Relaxed structures: Fe5Ge3

In Fe5Ge3, one Ge atom in 12 was replaced by Al or In. All runs used one cell of 32 atoms, in which the atoms and the lattice relaxed.

Fe5Ge3 (P63/mcm), spin-polarized, relaxed in PBEsol:
{"group": "P6_3/mcm", "cell": {"a": 6.845, "c": 4.746}, "sites": [["Fe", "4d", "1/3", "2/3", 0], ["Fe", "6g", 0, 0.2298, 0.25], ["Ge", "6g", 0, 0.3939, 0.75]]}

Fe5Ge3 (P63/mcm), spin-polarized, relaxed in HSEsol (doubtful):
{"group": "P6_3/mcm", "cell": {"a": 6.964, "c": 4.806}, "sites": [["Fe", "4d", "1/3", "2/3", 0], ["Fe", "6g", 0, 0.2304, 0.25], ["Ge", "6g", 0, 0.393, 0.75]]}

Al substituting for Ge in Fe5Ge3 (P63/mcm), 1 in 12, spin-polarized, relaxed in PBEsol:
{"group": "Amm2", "cell": {"a": 9.477, "b": 11.848, "c": 6.873}, "sites": [["Al", "2a", 0, 0, 0.5936], ["Fe", "2a", 0, 0, 0.2286], ["Fe", "2b", 0.5, 0, 0.2303], ["Fe", "4c", 0.2475, 0, 0.7684], ["Fe", "4d", 0, 0.1057, 0.8891], ["Fe", "4e", 0.5, 0.1142, 0.8849], ["Fe", "8f", 0.1254, 0.1706, 0.5005], ["Fe", "8f", 0.2513, 0.1129, 0.1156], ["Fe", "8f", 0.3751, 0.1667, 0.4985], ["Ge", "2b", 0.5, 0, 0.6051], ["Ge", "4c", 0.2442, 0, 0.3986], ["Ge", "4d", 0, 0.1971, 0.1997], ["Ge", "4e", 0.5, 0.1971, 0.1962], ["Ge", "8f", 0.2508, 0.1958, 0.8025]]}

Al substituting for Ge in Fe5Ge3 (P63/mcm), 1 in 12, spin-polarized, relaxed in r2SCAN (doubtful):
{"group": "Amm2", "cell": {"a": 9.51, "b": 12.023, "c": 7.137}, "sites": [["Al", "2a", 0, 0, 0.5925], ["Fe", "2a", 0, 0, 0.2333], ["Fe", "2b", 0.5, 0, 0.2411], ["Fe", "4c", 0.2469, 0, 0.7606], ["Fe", "4d", 0, 0.1007, 0.8963], ["Fe", "4e", 0.5, 0.1003, 0.8966], ["Fe", "8f", 0.1252, 0.1726, 0.5011], ["Fe", "8f", 0.2512, 0.1003, 0.104], ["Fe", "8f", 0.3752, 0.1699, 0.499], ["Ge", "2b", 0.5, 0, 0.5978], ["Ge", "4c", 0.2435, 0, 0.4051], ["Ge", "4d", 0, 0.1979, 0.2049], ["Ge", "4e", 0.5, 0.198, 0.202], ["Ge", "8f", 0.2504, 0.1973, 0.7971]]}

Al substituting for Ge in Fe5Ge3 (P63/mcm), 1 in 12, spin-polarized, relaxed in HSE06 (doubtful):
{"group": "Amm2", "cell": {"a": 9.662, "b": 12.273, "c": 7.429}, "sites": [["Al", "2a", 0, 0, 0.5942], ["Fe", "2a", 0, 0, 0.233], ["Fe", "2b", 0.5, 0, 0.2315], ["Fe", "4c", 0.2426, 0, 0.7668], ["Fe", "4d", 0, 0.1008, 0.9035], ["Fe", "4e", 0.5, 0.0996, 0.9109], ["Fe", "8f", 0.1251, 0.1746, 0.5024], ["Fe", "8f", 0.2499, 0.1006, 0.0963], ["Fe", "8f", 0.3753, 0.1662, 0.4939], ["Ge", "2b", 0.5, 0, 0.6092], ["Ge", "4c", 0.2406, 0, 0.4016], ["Ge", "4d", 0, 0.1977, 0.2097], ["Ge", "4e", 0.5, 0.2058, 0.2034], ["Ge", "8f", 0.251, 0.1987, 0.7925]]}

In substituting for Ge in Fe5Ge3 (P63/mcm), 1 in 12, spin-polarized, relaxed in PBEsol:
32
Lattice="6.9512 0 0.0006 -3.4756 6.0869 -0.0003 0.0009 0 9.4467" pbc="T T T"
Fe 1.036 0.005 1.193
In 4.183 0.005 1.192
Fe -0.773 1.548 1.192
Ge 1.392 2.423 1.192
Ge -2.083 3.674 1.192
Fe 2.702 4.549 1.192
Fe 3.426 2.144 2.408
Fe -0.05 3.952 2.407
Ge 2.71 0.005 3.561
Fe 6.051 0.005 3.56
Fe 0.87 1.536 3.564
Ge 5.539 2.345 3.572
Ge 2.063 3.752 3.572
Fe 4.346 4.561 3.564
Fe 3.416 2.045 4.741
Fe -0.059 4.051 4.741
Fe 1 0.005 5.913
Ge 4.168 0.005 5.914
Fe 6.055 1.478 5.915
Ge 1.321 2.415 5.916
Ge 4.797 3.681 5.916
Fe 2.579 4.618 5.915
Fe 3.417 2.045 7.089
Fe -0.059 4.052 7.089
Ge 2.71 0.005 8.269
Fe 6.044 0.005 8.265
Fe 0.87 1.535 8.268
Ge 5.539 2.345 8.259
Ge 2.063 3.751 8.259
Fe 4.345 4.562 8.268
Fe 3.426 2.144 9.423
Fe -0.049 3.952 9.423
